Relaxed surfaces of S4Zn2InNMg2 (P3m1)

Miller indices refer to the conventional cell with roughly a = 3.7 Å, c = 121.7 Å. A slab's termination, or an adsorbate's site, needn't be the most stable one. Unless it was free, the lattice is the bulk crystal's, which may come from another functional.

A (0001) slab (8 In, 16 Mg, 8 N, 32 S and 16 Zn atoms), relaxed in r2SCAN with the first 72 atoms held:
80
Lattice="3.703 0 0 -1.8515 3.2069 0 0 0 133.2311" pbc="T T F"
In 0 2.138 12.627
N 0 0 13.175
In 0 0 15.37
N 0 2.138 15.935
In 0 2.138 18.121
N 0 0 18.701
In 0 0 20.88
N 0 2.138 21.475
In 0 2.138 23.646
N 0 0 24.258
In 0 0 26.415
N 0 2.138 27.084
Mg 0 2.138 29.049
S 0 0 30.407
Mg 1.851 1.069 32.021
S 0 2.138 33.42
Mg 0 0 35.014
S 1.851 1.069 36.425
Mg 0 2.138 38.01
S 0 0 39.426
Mg 1.851 1.069 41.008
S 0 2.138 42.426
Mg 0 0 44.007
S 1.851 1.069 45.425
Mg 0 2.138 47.006
S 0 0 48.424
Mg 1.851 1.069 50.004
S 0 2.138 51.422
Mg 0 0 53.003
S 1.851 1.069 54.421
Mg 0 2.138 56.002
S 0 0 57.42
Mg 1.851 1.069 59.001
S 0 2.138 60.419
Mg 0 0 62
S 1.851 1.069 63.418
Mg 0 2.138 64.999
S 0 0 66.417
Mg 1.851 1.069 67.998
S 0 2.138 69.416
Mg 0 0 70.998
S 1.851 1.069 72.418
Mg 0 2.138 74.026
S 0 0 75.358
Zn 0 0 77.612
S 0 2.138 78.523
Zn 0 2.138 80.824
S 1.851 1.069 81.692
Zn 1.851 1.069 84
S 0 0 84.862
Zn 0 0 87.17
S 0 2.138 88.031
Zn 0 2.138 90.339
S 1.851 1.069 91.2
Zn 1.851 1.069 93.508
S 0 0 94.37
Zn 0 0 96.678
S 0 2.138 97.539
Zn 0 2.138 99.847
S 1.851 1.069 100.708
Zn 1.851 1.069 103.016
S 0 0 103.877
Zn 0 0 106.185
S 0 2.138 107.046
Zn 0 2.138 109.354
S 1.851 1.069 110.214
Zn 1.851 1.069 112.522
S 0 0 113.383
Zn 0 0 115.691
S 0 2.138 116.552
Zn 0 2.138 118.86
S 1.851 1.069 119.721
In 0 2.138 7.216
N 0 0 7.646
In 0 0 9.905
N 0 2.138 10.414
Zn 1.851 1.069 122.058
S 0 0 122.886
Zn 0 0 125.262
S 0 2.138 126.094
